Relaxed surfaces of Sm3Pd3Ga8 (Immm)

Miller indices refer to the conventional cell with roughly a = 4.3 Å, b = 9.8 Å, c = 12.6 Å. A slab's termination, or an adsorbate's site, needn't be the most stable one. Unless it was free, the lattice is the bulk crystal's, which may come from another functional.

A (001) slab (16 Ga, 6 Pd and 6 Sm atoms), relaxed in RPBE:
28
Lattice="4.3255 0 0 0 9.9869 0 0 0 26.4607" pbc="T T F"
Sm 0 0 7.866
Ga 0 3.702 8.077
Ga 0 6.285 8.077
Ga 2.163 2.191 8.282
Ga 2.163 7.796 8.282
Pd 2.163 0 9.987
Sm 2.163 4.993 10.041
Pd 0 2.112 10.139
Pd 0 7.875 10.139
Ga 2.163 2.172 11.643
Ga 2.163 7.815 11.643
Ga 0 3.697 12.188
Ga 0 6.29 12.188
Sm 0 0 12.409
Sm 2.163 4.993 14.052
Ga 2.163 1.297 14.273
Ga 2.163 8.69 14.273
Ga 0 2.821 14.818
Ga 0 7.165 14.818
Pd 2.163 2.882 16.322
Pd 2.163 7.105 16.322
Sm 0 0 16.42
Pd 0 4.993 16.474
Ga 0 2.802 18.179
Ga 0 7.185 18.179
Ga 2.163 1.291 18.384
Ga 2.163 8.695 18.384
Sm 2.163 4.993 18.595

A (001) slab with H added as an adsorbate (32 Ga, 1 H, 12 Pd and 12 Sm atoms), relaxed in RPBE with the first 38 atoms held:
57
Lattice="8.6509 0 0 0 9.9869 0 0 0 26.4607" pbc="T T F"
Sm 0 0 6.616
Sm 4.325 0 6.616
Ga 0 3.702 6.827
Ga 4.325 3.702 6.827
Ga 0 6.285 6.827
Ga 4.325 6.285 6.827
Ga 2.163 2.191 7.032
Ga 6.488 2.191 7.032
Ga 2.163 7.796 7.032
Ga 6.488 7.796 7.032
Pd 2.163 0 8.737
Pd 6.488 0 8.737
Sm 2.163 4.993 8.791
Sm 6.488 4.993 8.791
Pd 0 2.112 8.889
Pd 4.325 2.112 8.889
Pd 0 7.875 8.889
Pd 4.325 7.875 8.889
Ga 2.163 2.172 10.393
Ga 6.488 2.172 10.393
Ga 2.163 7.815 10.393
Ga 6.488 7.815 10.393
Ga 0 3.697 10.938
Ga 4.325 3.697 10.938
Ga 0 6.29 10.938
Ga 4.325 6.29 10.938
Sm 0 0 11.159
Sm 4.325 0 11.159
Sm 2.163 4.993 12.802
Sm 6.488 4.993 12.802
Ga 2.163 1.297 13.023
Ga 6.488 1.297 13.023
Ga 2.163 8.69 13.023
Ga 6.488 8.69 13.023
Ga 0 2.821 13.568
Ga 4.325 2.821 13.568
Ga 0 7.165 13.568
Ga 4.325 7.165 13.568
Pd 2.138 2.889 15.113
Pd 6.513 2.889 15.113
Pd 2.159 7.083 15.068
Pd 6.492 7.083 15.068
Sm 4.325 9.956 15.137
Pd 0 5.001 15.159
Sm 0 9.975 15.185
Pd 4.325 4.972 15.262
Ga 0 2.635 16.821
Ga 0 7.18 16.944
Ga 4.325 2.806 16.974
Ga 4.325 7.167 16.969
Ga 2.234 1.236 17.136
Ga 6.417 1.236 17.136
Ga 2.174 8.653 17.137
Ga 6.477 8.653 17.137
Sm 2.115 4.994 17.35
Sm 6.536 4.994 17.35
H 0 3.807 18.102

A (001) slab with H added as an adsorbate (32 Ga, 1 H, 12 Pd and 12 Sm atoms), relaxed in RPBE with the first 38 atoms held:
57
Lattice="8.6509 0 0 0 9.9869 0 0 0 26.4607" pbc="T T F"
Sm 0 0 6.616
Sm 4.325 0 6.616
Ga 0 3.702 6.827
Ga 4.325 3.702 6.827
Ga 0 6.285 6.827
Ga 4.325 6.285 6.827
Ga 2.163 2.191 7.032
Ga 6.488 2.191 7.032
Ga 2.163 7.796 7.032
Ga 6.488 7.796 7.032
Pd 2.163 0 8.737
Pd 6.488 0 8.737
Sm 2.163 4.993 8.791
Sm 6.488 4.993 8.791
Pd 0 2.112 8.889
Pd 4.325 2.112 8.889
Pd 0 7.875 8.889
Pd 4.325 7.875 8.889
Ga 2.163 2.172 10.393
Ga 6.488 2.172 10.393
Ga 2.163 7.815 10.393
Ga 6.488 7.815 10.393
Ga 0 3.697 10.938
Ga 4.325 3.697 10.938
Ga 0 6.29 10.938
Ga 4.325 6.29 10.938
Sm 0 0 11.159
Sm 4.325 0 11.159
Sm 2.163 4.993 12.802
Sm 6.488 4.993 12.802
Ga 2.163 1.297 13.023
Ga 6.488 1.297 13.023
Ga 2.163 8.69 13.023
Ga 6.488 8.69 13.023
Ga 0 2.821 13.568
Ga 4.325 2.821 13.568
Ga 0 7.165 13.568
Ga 4.325 7.165 13.568
Pd 6.488 2.896 15.032
Pd 6.488 7.089 15.067
Pd 2.163 7.159 15.106
Pd 2.163 2.783 15.158
Pd 0.026 5.036 15.226
Pd 4.299 5.036 15.226
Sm 0.033 9.983 15.182
Sm 4.292 9.983 15.182
Ga 4.389 2.822 16.736
Ga 8.587 2.822 16.736
Ga 0.053 7.177 16.994
Ga 4.272 7.177 16.994
Ga 6.488 1.248 17.094
Ga 6.488 8.649 17.117
Ga 2.163 8.712 17.222
Sm 6.488 5.051 17.335
Ga 2.163 1.342 17.363
Sm 2.163 4.882 17.408
H 2.163 2.201 18.755
